Relaxed structures: amorphous SiO2/HfO2 with an oxide layer of 75% Nb and 25% Sm

Each slab has the added oxide between SiO2 below and HfO2 above. Learned potentials melted, quenched and relaxed it. DFT then relaxed only its middle, for up to 12 steps.

A slab (Hf24Nb6O114Si24Sm2), relaxed in r2SCAN:
170
Lattice="10.5 0 0 0 10.5 0 0 0 30" pbc="T T F"
O 7.487 4.775 5.374
O 4.785 4.361 5.483
O 6.222 2.207 5.646
O 2.153 3.563 5.843
O 9.976 4.324 5.807
O 9.567 6.902 5.839
Si 6.265 3.812 5.932
O 0.274 1.742 6.133
Si 8.825 5.439 6.137
O 1.538 8.068 6.059
O 9.984 9.557 6.228
O 6.051 10.086 6.206
O 8.296 1.01 6.3
Si 0.625 3.317 6.377
Si 3.409 4.463 6.366
O 2.889 5.972 6.388
O 4.306 8.141 6.463
Si 6.728 1.001 6.63
Si 10.488 8.053 6.577
Si 9.77 0.587 6.721
Si 2.859 7.511 6.828
Si 5.507 8.925 7.209
O 6.395 3.799 7.553
O 8.242 5.737 7.623
O 6.797 7.999 7.647
O 0.604 3.731 7.931
O 3.838 4.085 7.9
O 0.049 7.833 8.229
O 9.853 0.628 8.327
O 6.477 1.127 8.258
Si 7.15 6.618 8.44
O 2.609 7.785 8.411
O 4.895 9.647 8.528
Si 5.287 4.387 8.562
O 5.663 5.964 8.628
Si 1.292 8.217 9.21
Si 5.493 0.385 9.415
Si 0.889 3.553 9.507
O 1.239 9.8 9.566
Si 0.229 0.546 9.666
O 7.942 6.998 9.794
O 0.932 1.979 9.922
O 2.271 4.189 9.977
O 4.981 4.086 10.145
O 4.542 1.337 10.16
O 10.218 4.333 10.336
O 6.287 9.815 10.543
O 1.465 7.407 10.611
Si 3.571 4.312 10.91
O 3.989 8.341 10.97
O 9.868 0.342 11.072
Si 7.757 6.76 11.36
Si 5.499 8.738 11.427
O 3.496 5.831 11.512
Si 2.854 7.301 11.461
O 8.061 5.179 11.652
O 6.29 7.329 11.733
Si 9.462 4.372 11.756
O 9.19 2.834 12.186
O 3.375 3.396 12.231
O 8.833 7.554 12.295
Nb 10.005 1.23 12.716
O 3.403 0.818 12.843
O 10.387 4.954 12.963
O 2.416 7.774 12.974
O 5.312 9.331 12.959
Si 2.804 2.277 13.206
O 1.174 2.154 13.275
O 0.598 10.051 13.501
Si 4.336 10.341 13.704
O 8.604 0.848 13.826
Si 8.893 7.408 13.908
Si 0.489 5.524 14.344
O 0.027 7.153 14.305
Nb 1.578 8.815 14.307
O 2.07 5.5 14.403
O 5.453 0.795 14.497
O 8.107 6.15 14.502
O 8.47 8.765 14.608
O 3.478 2.675 14.696
O 3.299 9.619 14.748
Hf 7.422 10.3 15.162
Sm 3.758 5.135 15.615
O 10.434 4.834 15.728
Nb 4.983 2.103 15.887
O 5.718 3.831 15.864
O 5.996 9.046 15.865
O 1.053 8.89 16.145
Sm 7.837 4.944 16.254
O 8.792 0.053 16.602
O 6.609 1.34 16.655
O 8.963 3.047 16.659
O 3.881 1.54 17.238
Hf 0.536 3.571 17.283
O 2.651 4.137 17.258
O 3.791 6.742 17.273
O 6.535 6.509 17.396
Hf 5.277 8.189 17.373
Hf 10.487 9.889 17.438
O 0.65 1.428 17.514
Hf 8.189 1.725 17.88
O 0.902 5.232 18.517
O 9.804 8.329 18.581
O 4.395 9.549 18.618
O 8.459 5.267 18.689
O 5.185 4.783 18.814
O 9.879 2.967 18.937
Hf 3.078 5.514 18.856
O 6.673 8.453 18.914
Hf 3.364 0.8 19.011
O 9.144 0.327 19.086
O 1.492 10.053 19.054
Nb 6.701 6.333 19.31
O 7.252 2.655 19.429
Hf 10.042 6.381 19.463
O 2.224 7.298 19.708
Nb 0.319 1.411 19.836
O 2.017 2.11 19.788
O 4.706 1.729 20.019
O 5.066 7.051 20.128
Hf 5.192 3.595 20.433
O 8.125 7.129 20.351
Hf 8.707 9.094 20.379
Hf 8.695 3.682 20.517
Hf 5.239 9.016 20.451
Nb 1.539 8.764 20.578
O 3.479 4.686 20.696
O 6.866 4.842 20.912
O 3.314 9.864 20.935
O 10.089 5.076 20.951
O 10.468 7.765 20.968
O 6.93 9.979 20.98
O 10.49 10.188 21.007
O 10.015 2.237 21.223
O 1.61 3.673 22.63
O 5.112 3.67 22.628
O 8.607 3.672 22.627
O 1.614 8.923 22.634
O 5.108 8.921 22.628
O 8.609 8.921 22.631
O 5.108 0.949 22.827
O 8.609 0.948 22.825
O 1.61 0.951 22.826
O 1.61 6.201 22.825
O 5.11 6.198 22.822
O 8.61 6.2 22.825
Hf 3.36 5.087 23.111
Hf 6.859 5.087 23.111
Hf 10.359 5.088 23.112
Hf 3.358 10.336 23.116
Hf 6.857 10.337 23.113
Hf 10.359 10.338 23.115
Hf 1.609 2.424 24.215
Hf 5.109 2.424 24.215
Hf 8.608 2.424 24.212
Hf 1.611 7.672 24.217
Hf 5.11 7.673 24.213
Hf 8.61 7.673 24.216
O 3.357 1.277 24.641
O 6.859 1.278 24.637
O 10.359 1.279 24.639
O 3.36 3.719 24.587
O 6.859 3.721 24.589
O 10.356 3.72 24.586
O 3.361 6.525 24.637
O 6.86 6.527 24.637
O 10.361 6.527 24.639
O 3.363 8.968 24.593
O 6.857 8.97 24.587
O 10.359 8.969 24.59

A slab (Hf24Nb6O114Si24Sm2), relaxed in r2SCAN:
170
Lattice="10.5 0 0 0 10.5 0 0 0 29" pbc="T T F"
O 8.751 1.072 5.025
O 0.899 1.515 5.142
O 9.747 3.645 5.232
O 7.981 8.925 5.302
O 6.188 0.344 5.503
O 9.071 6.394 5.509
O 3.649 1.097 5.557
Si 9.928 2.061 5.612
Si 7.746 10.481 5.742
O 7.373 4.471 5.881
Si 8.949 4.845 6.014
Si 2.13 1.106 6.14
Si 8.864 7.868 6.184
O 10.311 8.581 6.263
Si 5.07 1.144 6.355
O 5.533 2.681 6.521
O 1.906 10.106 6.717
Si 6.373 3.944 7.032
O 9.815 1.931 7.241
O 8.029 0.079 7.348
O 2.064 2.247 7.273
O 5.334 5.141 7.373
Si 0.784 9.171 7.4
O 9.45 4.824 7.571
O 8.181 7.773 7.669
O 4.922 0.519 7.855
O 1.421 7.861 8.085
Si 9.256 0.728 8.18
O 7.304 3.575 8.325
O 10.433 10.126 8.412
O 3.167 4.187 8.522
Si 4.35 5.271 8.641
Si 2.384 2.801 8.737
O 3.718 6.763 8.721
Si 8.546 4.49 8.894
Si 2.272 7.242 9.24
Si 8.235 7.471 9.282
Si 4.71 0.809 9.419
O 3.467 1.839 9.54
O 7.953 5.89 9.455
O 8.695 1.301 9.558
O 1.087 2.725 9.663
O 1.456 5.939 9.777
O 6.066 1.377 10.092
O 9.35 3.818 10.099
O 9.63 7.86 10.081
O 7.105 8.279 10.132
O 4.408 9.88 10.075
O 4.919 5.072 10.17
O 2.348 8.344 10.411
Si 7.552 1.292 10.722
Si 0.078 3.079 10.879
Si 3.729 8.867 11.115
O 4.549 7.459 11.215
Si 1.384 5.651 11.349
Si 4.443 5.892 11.497
O 7.872 10.398 11.493
Si 7.256 8.922 11.633
Si 10.012 8.045 11.672
O 7.741 2.457 11.817
O 0.783 4.246 11.762
O 10.353 1.939 12
O 2.882 5.623 11.99
O 0.483 6.775 12.085
O 0.25 9.336 12.187
O 8.457 7.986 12.407
O 5.903 9.093 12.441
O 3.375 9.622 12.497
O 5.351 5.397 12.715
Sm 1.265 0.259 13.418
Nb 8.712 2.229 13.519
O 3.648 7.492 14.051
Nb 4.753 8.986 14.059
O 9.465 0.678 14.191
Si 5.9 5.845 14.151
O 7.462 5.336 14.344
O 6.226 7.452 14.317
O 9.64 3.493 14.396
O 10.075 6.856 14.447
O 7.035 2.263 14.551
Sm 1.752 6.386 14.566
Nb 8.368 7.306 14.685
O 3.38 10.28 14.832
O 6.024 10.284 14.806
O 8.53 8.974 15.342
O 5.239 5.162 15.454
O 0.995 9.81 15.493
Si 6.438 1.118 15.583
O 1.334 4.63 15.809
O 0.552 1.764 15.938
Hf 9.692 10.429 16.228
O 4.438 8.492 16.309
Nb 0.101 3.433 16.413
Hf 7.002 4.762 16.418
O 8.121 6.53 16.45
O 1.741 7.643 16.412
Nb 2.76 9.463 16.427
O 7.784 0.896 16.516
O 5.163 1.665 16.452
O 8.65 3.601 16.871
O 3.084 0.408 17.741
O 9.765 8.883 17.758
O 6.319 3.375 17.907
O 9.778 0.903 18.062
O 6.377 5.926 18.052
O 6.622 8.508 18.09
O 3.18 3.215 18.182
O 3.171 6.062 18.159
O 10.067 6.235 18.239
Nb 4.615 2.058 18.296
Hf 4.811 7.517 18.264
O 2.982 8.537 18.293
Hf 8.072 1.991 18.362
O 0.322 3.575 18.353
Hf 1.394 7.166 18.359
Hf 8.358 7.447 18.355
O 6.373 0.936 18.649
Hf 3.234 4.701 19.605
Hf 9.939 4.785 19.634
Hf 10.041 10.061 19.611
O 8.265 3.559 19.689
Hf 6.492 4.663 19.666
O 1.073 8.641 19.739
Hf 6.615 9.796 19.714
Hf 2.874 10.035 19.682
O 4.811 8.837 19.834
O 4.889 3.459 19.921
O 8.379 8.777 19.934
O 4.336 0.963 19.993
O 1.352 5.707 20.046
O 8.212 6.086 20.034
O 1.246 0.705 20.141
O 8.333 0.822 20.144
O 4.806 6.052 20.09
O 3.003 4.881 21.771
O 6.504 4.883 21.769
O 10.011 4.889 21.774
O 3.005 10.133 21.767
O 6.509 10.132 21.767
O 10.004 10.138 21.769
O 3.006 2.159 21.963
O 6.508 2.159 21.963
O 10.006 2.166 21.96
O 3.006 7.408 21.965
O 6.508 7.409 21.964
O 10.008 7.415 21.963
Hf 1.254 1.048 22.249
Hf 4.756 1.046 22.251
Hf 8.258 1.047 22.252
Hf 1.256 6.296 22.258
Hf 4.756 6.295 22.254
Hf 8.258 6.298 22.253
Hf 3.005 3.631 23.354
Hf 6.507 3.63 23.352
Hf 10.007 3.632 23.355
Hf 3.007 8.882 23.351
Hf 6.508 8.882 23.352
Hf 10.007 8.884 23.353
O 1.257 4.925 23.734
O 4.755 4.924 23.727
O 8.254 4.924 23.724
O 1.255 10.177 23.722
O 4.756 10.174 23.723
O 8.255 10.175 23.727
O 1.254 2.482 23.778
O 4.757 2.482 23.777
O 8.258 2.483 23.78
O 1.257 7.736 23.781
O 4.757 7.733 23.778
O 8.258 7.733 23.78

A slab (Hf24Nb6O114Si24Sm2), relaxed in r2SCAN:
170
Lattice="10.5 0 0 0 10.5 0 0 0 30" pbc="T T F"
O 8.5 3.417 5.031
O 6.526 1.433 5.55
Si 7.221 2.867 5.951
O 3.839 0.305 6.119
O 5.876 3.805 6.164
Si 9.366 3.855 6.421
Si 5.399 0.698 6.516
O 0.466 3.497 6.641
O 9.153 5.465 6.573
O 6.089 9.77 6.784
O 1.533 9.385 6.971
Si 2.679 0.043 7.267
O 8.234 2.994 7.303
O 3.312 3.668 7.264
O 7.688 7.738 7.361
O 1.906 1.447 7.499
Si 4.943 3.433 7.474
Si 1.785 3.06 7.566
O 5.182 1.82 7.706
Si 8.811 6.591 7.694
O 10.291 7.312 7.886
Si 6.584 8.789 7.951
Si 1.046 8.331 8.149
O 2.461 7.602 8.593
O 5.242 8.067 8.574
O 3.459 9.999 8.613
O 5.672 4.279 8.654
O 8.081 5.749 8.892
O 7.314 9.8 9
O 1.367 3.552 9.062
Si 3.756 8.474 9.145
O 0.505 9.265 9.363
Si 6.873 4.932 9.554
O 3.407 4.791 10.138
Si 2.159 3.79 10.45
O 7.582 3.793 10.469
O 5.938 5.874 10.508
Si 7.564 10.448 10.501
O 9.176 0.163 10.649
O 3.795 8.307 10.749
O 6.765 1.353 10.77
O 2.905 2.349 10.754
Si 0.076 9.865 10.763
O 1.316 0.309 11.144
Si 4.653 5.075 11.129
Si 6.71 2.841 11.443
O 5.266 3.623 11.606
O 1.238 4.189 11.667
O 7.121 9.48 11.74
Si 2.47 1.211 11.757
O 0.001 8.716 11.918
O 4.017 6.051 12.246
Si 3.81 7.664 12.248
O 3.732 0.401 12.381
O 2.382 8.05 12.933
O 7.252 2.785 12.99
O 1.75 1.802 13.135
O 5.077 8.168 13.093
Si 0.893 8.546 13.259
Nb 6.79 8.925 13.536
O 9.505 5.235 13.629
O 7.992 7.433 13.587
Sm 0.744 3.928 13.784
Si 4.323 0.723 13.886
O 4.688 2.301 13.975
O 0.877 9.956 14.067
Si 9.238 6.661 14.244
O 5.606 10.394 14.237
O 0.105 7.586 14.308
Si 1.635 0.804 14.448
O 2.415 5.231 14.352
Nb 6.279 3.143 14.611
O 7.954 10.052 14.581
O 3.116 0.458 14.958
O 5.264 4.699 15.014
O 0.798 1.825 15.365
O 7.916 3.906 15.583
Nb 3.582 5.389 15.708
O 6.362 8.323 15.749
O 3.443 7.35 15.758
O 9.016 6.451 15.886
O 6.449 1.887 15.985
O 0.011 4.277 16.338
Si 9.006 4.874 16.333
Nb 7.158 10.055 16.371
O 2.835 3.974 16.673
O 9.15 1.636 16.781
Si 0.225 1.431 16.873
Hf 4.77 7.981 17.018
O 8.561 9.233 17.084
Sm 0.167 8.171 17.199
O 5.237 9.993 17.199
O 0.823 10.432 17.168
O 1.494 6.151 17.542
Hf 7.593 2.69 17.586
O 4.714 5.989 17.573
O 8.344 4.739 17.809
Nb 1.392 4.422 17.991
O 0.99 2.23 18.062
O 7.09 0.73 18.173
O 6.193 3.523 18.943
O 4.011 8.566 18.856
O 9.723 7.26 18.967
O 1.467 8.696 19.057
Hf 1.472 0.22 19.262
O 2.975 4.177 19.279
O 10.465 4.417 19.337
Hf 5.094 10.322 19.256
O 8.563 2.361 19.355
Hf 4.941 5.148 19.404
O 6.829 9.117 19.432
O 9.906 10.307 19.508
O 3.396 1.009 19.594
O 6.746 6.146 19.593
Hf 8.727 5.689 19.668
Nb 8.145 0.286 19.961
O 6.194 1.057 20.494
O 1.161 1.656 20.685
O 4.573 6.668 20.721
Hf 2.989 8.056 20.709
Hf 10.362 8.219 20.738
Hf 2.892 2.84 20.843
Hf 6.827 2.856 20.854
Hf 10.106 2.901 20.853
Hf 6.576 7.793 20.895
O 1.349 6.97 21.026
O 4.892 3.815 21.172
O 8.421 4.249 21.225
O 8.542 7.001 21.166
O 4.845 9.292 21.203
O 8.335 9.439 21.335
O 1.502 9.599 21.269
O 1.379 3.995 21.397
O 8.507 1.533 21.473
O 3.148 3.007 22.943
O 6.645 3.01 22.945
O 10.151 3.014 22.941
O 3.15 8.258 22.934
O 6.649 8.262 22.938
O 10.149 8.264 22.942
O 3.151 0.285 23.136
O 6.651 0.289 23.131
O 10.151 0.29 23.128
O 3.149 5.532 23.13
O 6.651 5.537 23.133
O 10.148 5.541 23.139
Hf 1.396 4.422 23.425
Hf 4.899 4.418 23.424
Hf 8.4 4.424 23.426
Hf 1.399 9.672 23.42
Hf 4.901 9.672 23.42
Hf 8.401 9.673 23.421
Hf 3.15 1.756 24.527
Hf 6.651 1.755 24.526
Hf 10.151 1.757 24.523
Hf 3.15 7.006 24.518
Hf 6.65 7.008 24.521
Hf 10.15 7.011 24.527
O 1.398 0.607 24.949
O 4.903 0.609 24.948
O 8.401 0.607 24.949
O 1.396 3.049 24.899
O 8.402 3.049 24.896
O 4.895 3.051 24.903
O 4.9 5.859 24.944
O 1.402 8.301 24.893
O 4.899 8.3 24.892
O 8.399 8.303 24.894
O 1.402 5.86 24.95
O 8.397 5.861 24.955

A slab (Hf24Nb6O114Si24Sm2), relaxed in r2SCAN:
170
Lattice="10.5 0 0 0 10.5 0 0 0 30" pbc="T T F"
O 8.848 3.365 5.443
O 1.021 2.878 5.464
O 9.662 0.844 5.594
O 3.728 3.622 5.629
O 8.934 8.699 5.591
O 1.872 5.429 5.65
O 8.555 5.945 5.673
O 5.6 1.878 5.932
O 6.349 4.383 5.925
Si 10.038 2.383 5.983
Si 2.183 3.877 6.059
Si 7.954 4.515 6.19
O 3.03 7.819 6.278
Si 8.817 10.15 6.326
Si 5.149 3.364 6.377
Si 9.135 7.288 6.392
O 4.617 9.996 6.446
O 7.244 10.468 6.442
Si 1.817 6.752 6.605
O 0.26 7.228 6.57
Si 5.798 0.552 6.822
Si 4.233 8.568 7.112
O 5.679 7.827 7.307
O 10.024 2.492 7.611
O 2.139 3.711 7.68
O 8.171 4.303 7.805
O 8.223 7.359 7.751
O 9.385 9.998 7.827
O 4.959 3.397 8.005
O 2.187 6.271 8.117
O 5.723 0.973 8.404
Si 6.803 7.678 8.476
Si 9.48 3.697 8.553
O 3.749 8.803 8.626
O 1.15 9.013 8.624
O 0.044 4.913 8.656
Si 1.66 4.864 8.712
Si 10.202 9.527 9.108
Si 5.289 2.34 9.183
Si 2.47 9.091 9.503
O 6.486 6.462 9.605
O 6.693 8.78 9.732
O 10.46 0.497 9.842
O 3.912 2.305 10.031
O 9.088 3.214 10.016
O 6.479 2.748 10.182
O 2.257 4.482 10.157
O 9.778 8.469 10.236
O 2.447 0.008 10.259
O 2.418 7.954 10.674
Si 6.376 7.556 10.842
Si 1.12 0.661 10.946
Si 2.846 3.152 10.894
Si 7.863 2.855 11.01
O 1.571 2.193 11.264
O 4.914 7.516 11.58
O 8.239 1.592 11.897
O 7.491 7.471 12.044
Si 3.41 7.964 12.028
O 7.736 4.125 12.053
Sm 0.382 8.006 12.098
O 3.599 3.712 12.216
O 0.546 10.378 12.29
O 3.469 9.559 12.381
O 2.399 7.263 13.032
O 4.446 1.431 13.123
Si 4.344 3.01 13.465
Sm 9.508 1.176 13.57
Si 7.282 4.184 13.591
Si 7.935 7.107 13.582
Si 4.019 10.444 13.582
O 9.568 7.026 13.727
O 5.821 3.546 13.792
O 7.217 5.732 14.036
O 0.96 2.273 14.084
O 5.245 9.564 14.133
O 7.533 0.604 14.63
O 8.362 3.448 14.607
O 7.461 8.244 14.622
O 0.891 4.951 14.698
O 2.95 0.172 14.799
O 3.442 3.321 14.789
Nb 1.613 3.303 15.326
Nb 6.656 9.794 15.392
O 9.956 0.383 15.807
Nb 0.118 6.356 15.838
O 10.356 8.203 16.316
O 9.026 5.593 16.439
O 5.137 0.07 16.519
O 10.436 2.961 16.533
Nb 8.772 3.61 16.567
Nb 3.31 0.295 16.661
O 2.353 2.062 16.935
O 1.364 5.889 17.049
O 7.577 2.346 17.111
O 2.559 9.23 17.111
O 7.74 9.412 17.065
Nb 9.711 9.807 17.153
O 0.555 10.387 18.451
O 8.739 4.094 18.669
O 8.689 0.368 18.819
O 3.295 0.533 18.846
O 6.132 7.442 18.846
O 0.928 4.005 18.872
O 6.233 4.038 18.926
O 3.426 4.054 18.866
O 3.361 7.413 18.944
O 6.153 0.479 18.963
Hf 2.206 2.435 19.042
O 0.866 7.499 18.96
O 8.632 7.505 18.952
Hf 7.246 2.199 19.164
Hf 2.012 5.763 19.161
Hf 2.107 9.072 19.169
Hf 7.243 9.184 19.205
Hf 7.301 5.788 19.276
O 0.611 2.059 20.32
Hf 9.997 3.935 20.326
Hf 9.984 0.384 20.39
Hf 4.701 0.491 20.42
Hf 4.743 4.021 20.415
Hf 4.711 7.461 20.414
Hf 9.986 7.482 20.434
O 0.573 5.695 20.646
O 5.806 2.25 20.654
O 5.876 5.762 20.721
O 5.804 9.21 20.661
O 0.629 9.252 20.717
O 3.302 2.264 20.808
O 8.577 2.256 20.753
O 8.565 5.654 20.832
O 8.533 9.248 20.847
O 3.321 9.254 20.834
O 3.312 5.708 20.863
O 4.451 0.48 22.527
O 9.698 0.477 22.508
O 4.449 3.978 22.526
O 9.699 3.972 22.512
O 4.452 7.474 22.526
O 9.699 7.477 22.509
O 1.923 0.476 22.714
O 7.17 0.473 22.711
O 1.925 3.972 22.717
O 7.17 3.974 22.705
O 1.926 7.477 22.716
O 7.171 7.473 22.702
Hf 3.041 2.224 23.013
Hf 8.288 2.224 22.989
Hf 3.042 5.725 23.01
Hf 8.289 5.723 22.989
Hf 3.039 9.226 23.009
Hf 8.287 9.223 22.988
Hf 0.446 0.473 24.098
Hf 5.706 0.472 24.109
Hf 0.451 3.971 24.099
Hf 5.706 3.973 24.106
Hf 0.45 7.474 24.097
Hf 5.708 7.471 24.104
O 1.598 2.221 24.534
O 4.412 2.228 24.486
O 6.854 2.224 24.522
O 9.656 2.223 24.464
O 1.597 5.724 24.526
O 4.41 5.725 24.486
O 6.855 5.723 24.52
O 9.657 5.724 24.464
O 1.596 9.224 24.53
O 4.41 9.226 24.481
O 6.854 9.218 24.523
O 9.655 9.229 24.463

A slab (Hf24Nb6O114Si24Sm2), relaxed in r2SCAN:
170
Lattice="10.5 0 0 0 10.5 0 0 0 30" pbc="T T F"
O 0.058 4.29 5.234
O 0.013 8.662 5.226
O 9.067 2.102 5.342
O 8.322 10.027 5.304
O 1.52 6.485 5.476
O 8.272 7.332 5.499
O 6.614 1.457 5.623
O 2.605 4.09 5.599
O 2.578 8.879 5.565
O 8.034 4.657 5.696
Si 9.26 3.594 5.903
Si 9.034 8.709 5.875
Si 8.101 0.973 5.978
Si 1.323 4.971 5.973
Si 1.286 8.006 5.954
O 4.821 10.1 5.989
O 4.25 2.17 6.083
O 4.728 7.453 6.12
O 4.949 4.838 6.421
Si 3.943 8.838 6.416
Si 5.319 1.043 6.479
Si 3.852 3.66 6.511
Si 8.076 6.075 6.503
Si 5.199 6.271 7.126
O 6.773 6.34 7.387
O 9.481 3.463 7.52
O 9.126 8.83 7.5
O 8.233 0.871 7.601
O 1.112 4.947 7.601
O 9.29 6.03 7.584
O 1.049 8.034 7.567
O 3.565 8.89 7.995
O 5.707 0.946 8.069
O 3.523 3.583 8.071
Si 10.117 4.784 8.224
Si 10.39 8.672 8.502
O 4.507 6.543 8.573
Si 7.152 0.854 8.82
O 1.491 1.993 8.848
O 0.291 10.131 9.072
Si 3.834 7.883 9.196
Si 2.812 2.843 9.279
O 7.387 2.155 9.768
O 10.41 4.864 9.8
O 9.967 7.723 9.759
O 7.257 10.067 9.836
Si 0.666 0.986 9.852
O 2.438 7.711 9.981
O 3.772 1.86 10.149
O 4.835 8.623 10.229
O 2.35 3.975 10.302
O 9.857 1.718 10.453
Si 1.111 4.717 10.942
O 1.664 0.635 11.089
Si 8.395 2.119 11.051
Si 9.747 7.674 11.377
Si 3.103 1.271 11.518
Si 7.479 9.863 11.458
Si 2.121 7.518 11.565
O 1.84 5.95 11.704
O 8.339 3.55 11.809
O 8.639 8.788 11.753
Si 4.614 9.098 11.752
O 9.299 6.197 11.941
O 7.88 0.859 11.998
O 0.695 8.174 11.996
O 4.047 0.077 12.077
O 0.315 4.002 12.127
O 6.159 9.276 12.28
O 3.454 8.08 12.351
Si 9.369 4.63 12.532
O 2.952 2.409 12.632
O 9.197 4.584 14.117
O 4.971 2.426 14.523
Nb 2.909 2.57 14.558
O 1.112 3.288 14.628
O 2.864 0.859 15.096
Sm 5.126 0.203 15.22
O 5.91 5.501 15.24
O 4.487 8.38 15.244
O 7.317 8.244 15.327
Nb 10.062 3.642 15.682
Hf 6.179 3.486 15.812
O 9.897 1.835 15.944
O 3.3 3.84 15.923
Nb 5.812 7.232 15.89
O 6.723 1.39 16.203
O 8.128 3.56 16.385
O 1.894 6.301 16.813
O 9.44 6.285 16.816
Sm 2.5 8.604 16.846
Hf 8.632 8.168 16.926
O 0.19 8.468 16.966
O 4.239 10.325 17.227
Hf 8.381 1.562 17.281
O 0.374 4.081 17.338
O 4.417 6.761 17.414
O 5.391 3.712 17.518
Hf 3.344 4.976 17.508
O 8.746 10.114 17.504
O 6.769 7.477 17.63
Nb 0.362 6.393 18.042
O 1.739 10.373 18.039
Nb 3.51 0.712 18.755
O 2.436 2.351 18.827
Hf 0.022 9.851 18.862
O 10.077 1.487 18.963
O 7.548 2.255 19.011
O 1.43 7.852 19.002
O 9.236 7.974 19
O 1.995 5.061 19.051
Hf 5.612 6.719 19.213
Hf 0.728 3.343 19.331
O 4.461 4.939 19.288
O 5.044 1.548 19.367
O 10.022 5.324 19.42
Hf 5.846 3.375 19.62
O 6.987 5.321 19.672
O 3.536 9.83 19.989
O 6.679 8.041 20.327
O 8.754 10.167 20.338
O 4.001 7.046 20.42
Hf 8.524 1.683 20.682
O 9.673 3.295 20.712
Hf 2.396 8.313 20.753
Nb 8.404 8.371 20.791
Hf 3.149 5.03 20.915
Hf 8.601 5.054 20.919
O 0.748 9.711 20.855
O 4.617 3.457 21.212
O 1.637 3.655 21.28
O 7.185 3.355 21.394
O 9.44 6.955 21.436
O 1.815 6.503 21.698
O 7.447 0.912 22.289
O 10.015 1.426 22.456
O 2.538 9.196 22.573
O 9.782 4.768 22.701
O 7.516 5.814 22.691
O 7.688 8.645 22.747
O 4.099 5.029 22.807
O 5.003 8.403 22.888
Hf 0.607 3.197 23.053
Hf 5.591 3.51 23.074
Hf 0.892 10.352 23.088
O 4.896 1.588 23.228
Hf 6.033 10.248 23.156
Hf 0.499 6.459 23.31
O 0.041 8.428 23.424
O 1.919 1.748 23.58
Hf 6.17 6.932 23.835
Hf 8.59 1.433 23.998
O 7.224 2.928 24.12
O 1.535 4.654 24.059
Hf 8.379 4.741 24.216
Hf 3.378 8.568 24.291
O 6.101 5.004 24.522
O 2.082 6.982 24.517
Hf 8.763 8.712 24.457
O 9.687 3.122 24.641
Hf 3.389 5.241 24.622
O 9.911 10.484 24.609
Hf 3.505 1.339 24.661
O 9.462 6.401 24.701
O 7.413 10.39 24.664
O 2.184 10.131 24.821
O 4.697 10.149 24.782
O 3.836 3.289 25.136
O 4.467 6.954 25.055
O 7.229 7.69 25.228
